Relaxed surfaces of MgZnO2 (Pna21)

Miller indices refer to the conventional cell with roughly a = 5.7 Å, b = 6.5 Å, c = 5.1 Å. A slab's termination, or an adsorbate's site, needn't be the most stable one. Unless it was free, the lattice is the bulk crystal's, which may come from another functional.

A (120) slab with OH added as an adsorbate (1 H, 12 Mg, 25 O and 12 Zn atoms, net moment 1 μB), relaxed in r2SCAN with the first 24 atoms held:
50
Lattice="5.1538 0 0 0 13.0229 0 0 0 20.9111" pbc="T T F"
O 1.952 0.022 5.948
O 1.967 3.264 5.962
O 1.974 6.496 5.985
O 1.961 9.756 5.968
Mg 0.08 0.036 6.136
Mg 0.097 9.774 6.146
Zn 0.154 3.269 6.28
Zn 0.166 6.508 6.289
Zn 2.538 11.403 6.739
Zn 2.547 1.636 6.781
Mg 2.579 4.875 6.791
Mg 2.572 8.131 6.767
O 4.541 11.414 6.824
O 4.535 1.644 6.909
O 4.53 4.89 6.943
O 4.531 8.149 6.87
O 1.936 1.646 8.749
O 1.957 4.891 8.725
O 1.973 8.142 8.695
O 1.955 11.404 8.707
Mg 5.124 1.65 8.826
Zn 5.153 8.152 8.81
Zn 5.137 11.414 8.765
Mg 5.142 4.898 8.853
Zn 2.539 3.27 9.617
Mg 2.56 9.774 9.576
Mg 2.524 0.029 9.663
O 4.509 0.006 9.678
O 4.504 3.271 9.671
Zn 2.552 6.497 9.68
O 4.54 6.534 9.714
O 4.532 9.79 9.685
O 1.859 3.257 11.394
O 1.948 9.776 11.495
O 1.943 0.082 11.613
Zn 5.057 3.279 11.576
O 1.94 6.426 11.637
Mg 5.125 6.529 11.64
Mg 5.136 9.781 11.626
Zn 5.103 13.018 11.623
Zn 2.698 8.105 12.137
Zn 2.685 11.433 12.154
O 4.461 1.642 12.301
O 4.464 4.878 12.34
O 4.519 8.162 12.419
O 4.52 11.405 12.432
Mg 2.51 1.797 12.529
Mg 2.537 4.7 12.546
O 2.372 3.227 13.919
H 2.817 3.224 14.767

A (120) slab with OH added as an adsorbate (1 H, 12 Mg, 25 O and 12 Zn atoms, net moment 1 μB), relaxed in r2SCAN with the first 24 atoms held:
50
Lattice="5.1538 0 0 0 13.0229 0 0 0 20.9111" pbc="T T F"
O 1.952 0.022 5.948
O 1.967 3.264 5.962
O 1.974 6.496 5.985
O 1.961 9.756 5.968
Mg 0.08 0.036 6.136
Mg 0.097 9.774 6.146
Zn 0.154 3.269 6.28
Zn 0.166 6.508 6.289
Zn 2.538 11.403 6.739
Zn 2.547 1.636 6.781
Mg 2.579 4.875 6.791
Mg 2.572 8.131 6.767
O 4.541 11.414 6.824
O 4.535 1.644 6.909
O 4.53 4.89 6.943
O 4.531 8.149 6.87
O 1.936 1.646 8.749
O 1.957 4.891 8.725
O 1.973 8.142 8.695
O 1.955 11.404 8.707
Mg 5.124 1.65 8.826
Zn 5.153 8.152 8.81
Zn 5.137 11.414 8.765
Mg 5.142 4.898 8.853
Mg 2.536 -0.001 9.555
O 4.487 0.004 9.617
Zn 2.572 6.527 9.612
Mg 2.555 9.807 9.624
Zn 2.533 3.235 9.713
O 4.52 3.272 9.718
O 4.549 6.533 9.719
O 4.538 9.782 9.682
O 1.837 0.022 11.333
Zn 5.06 0.021 11.54
O 1.954 6.537 11.565
Mg 5.136 6.555 11.648
Mg 5.146 9.804 11.608
O 1.964 9.885 11.571
O 1.95 3.186 11.671
Zn 5.1 3.277 11.665
Zn 2.71 8.215 12.143
O 4.463 1.619 12.329
Mg 2.65 4.874 12.269
O 4.472 11.44 12.312
O 4.527 4.915 12.428
O 4.532 8.19 12.425
Zn 2.571 11.592 12.437
Mg 2.519 1.442 12.494
O 2.402 12.969 13.871
H 3.073 12.871 14.551

A (120) slab (12 Mg, 24 O and 12 Zn atoms), relaxed in r2SCAN with the first 24 atoms held:
48
Lattice="5.1538 0 0 0 13.0229 0 0 0 20.9111" pbc="T T F"
O 1.952 0.022 5.948
O 1.967 3.264 5.962
O 1.974 6.496 5.985
O 1.961 9.756 5.968
Mg 0.08 0.036 6.136
Mg 0.097 9.774 6.146
Zn 0.154 3.269 6.28
Zn 0.166 6.508 6.289
Zn 2.538 11.403 6.739
Zn 2.547 1.636 6.781
Mg 2.579 4.875 6.791
Mg 2.572 8.131 6.767
O 4.541 11.414 6.824
O 4.535 1.644 6.909
O 4.53 4.89 6.943
O 4.531 8.149 6.87
O 1.936 1.646 8.749
O 1.957 4.891 8.725
O 1.973 8.142 8.695
O 1.955 11.404 8.707
Mg 5.124 1.65 8.826
Zn 5.153 8.152 8.81
Zn 5.137 11.414 8.765
Mg 5.142 4.898 8.853
Mg 2.544 0.004 9.591
Zn 2.572 6.523 9.608
Mg 2.563 9.779 9.557
O 4.512 0.007 9.665
Zn 2.556 3.263 9.653
O 4.529 3.273 9.708
O 4.549 6.535 9.719
O 4.532 9.786 9.685
O 1.953 0.011 11.508
O 1.949 6.521 11.546
O 1.948 9.785 11.467
Zn 5.116 0.019 11.633
O 1.958 3.262 11.597
Mg 5.142 6.541 11.647
Mg 5.15 9.799 11.62
Zn 5.106 3.274 11.678
Zn 2.737 8.165 12.118
Zn 2.727 11.406 12.13
Mg 2.648 1.617 12.289
Mg 2.665 4.899 12.283
O 4.546 8.178 12.426
O 4.54 11.411 12.45
O 4.521 1.632 12.468
O 4.532 4.92 12.457

A (120) slab with OH added as an adsorbate (1 H, 12 Mg, 25 O and 12 Zn atoms, net moment 1 μB), relaxed in HSE06+D4 with the first 24 atoms held:
50
Lattice="5.1538 0 0 0 13.0229 0 0 0 20.9111" pbc="T T F"
O 1.952 0.022 5.948
O 1.967 3.264 5.962
O 1.974 6.496 5.985
O 1.961 9.756 5.968
Mg 0.08 0.036 6.136
Mg 0.097 9.774 6.146
Zn 0.154 3.269 6.28
Zn 0.166 6.508 6.289
Zn 2.538 11.403 6.739
Zn 2.547 1.636 6.781
Mg 2.579 4.875 6.791
Mg 2.572 8.131 6.767
O 4.541 11.414 6.824
O 4.535 1.644 6.909
O 4.53 4.89 6.943
O 4.531 8.149 6.87
O 1.936 1.646 8.749
O 1.957 4.891 8.725
O 1.973 8.142 8.695
O 1.955 11.404 8.707
Mg 5.124 1.65 8.826
Zn 5.153 8.152 8.81
Zn 5.137 11.414 8.765
Mg 5.142 4.898 8.853
Mg 2.528 0.031 9.627
Zn 2.558 3.274 9.591
O 4.519 3.262 9.643
Mg 2.56 9.769 9.561
O 4.506 0.019 9.684
Zn 2.554 6.488 9.676
O 4.544 6.532 9.711
O 4.526 9.799 9.68
O 1.884 3.255 11.381
Zn 5.12 3.425 11.518
O 1.944 9.771 11.476
O 1.974 0.076 11.595
O 1.928 6.41 11.63
Mg 5.135 9.764 11.607
Zn 0.015 12.928 11.553
Mg 5.111 6.506 11.656
Zn 2.686 8.081 12.13
Zn 2.699 11.401 12.141
O 4.449 1.639 12.199
O 4.449 4.903 12.412
O 4.508 8.163 12.388
O 4.531 11.395 12.433
Mg 2.45 1.796 12.492
Mg 2.561 4.684 12.562
O 2.35 3.136 13.902
H 2.716 3.133 14.782

A (120) slab (12 Mg, 24 O and 12 Zn atoms), relaxed in HSE06+D4 with the first 24 atoms held:
48
Lattice="5.1538 0 0 0 13.0229 0 0 0 20.9111" pbc="T T F"
O 1.952 0.022 5.948
O 1.967 3.264 5.962
O 1.974 6.496 5.985
O 1.961 9.756 5.968
Mg 0.08 0.036 6.136
Mg 0.097 9.774 6.146
Zn 0.154 3.269 6.28
Zn 0.166 6.508 6.289
Zn 2.538 11.403 6.739
Zn 2.547 1.636 6.781
Mg 2.579 4.875 6.791
Mg 2.572 8.131 6.767
O 4.541 11.414 6.824
O 4.535 1.644 6.909
O 4.53 4.89 6.943
O 4.531 8.149 6.87
O 1.936 1.646 8.749
O 1.957 4.891 8.725
O 1.973 8.142 8.695
O 1.955 11.404 8.707
Mg 5.124 1.65 8.826
Zn 5.153 8.152 8.81
Zn 5.137 11.414 8.765
Mg 5.142 4.898 8.853
Mg 2.564 9.779 9.547
Mg 2.548 0.004 9.574
Zn 2.564 3.262 9.635
Zn 2.578 6.523 9.593
O 4.51 0.01 9.651
O 4.534 3.272 9.692
O 4.551 6.532 9.707
O 4.528 9.785 9.676
O 1.966 0.011 11.486
O 1.956 6.526 11.53
O 1.955 9.784 11.452
Zn 5.13 0.016 11.613
O 1.971 3.265 11.575
Mg 5.153 6.543 11.627
Mg 0.006 9.796 11.6
Zn 5.122 3.275 11.658
Zn 2.742 8.167 12.114
Zn 2.731 11.405 12.116
Mg 2.665 1.619 12.244
Mg 2.68 4.903 12.24
O 4.53 1.632 12.441
O 4.539 4.923 12.424
O 4.555 8.177 12.399
O 4.547 11.406 12.421
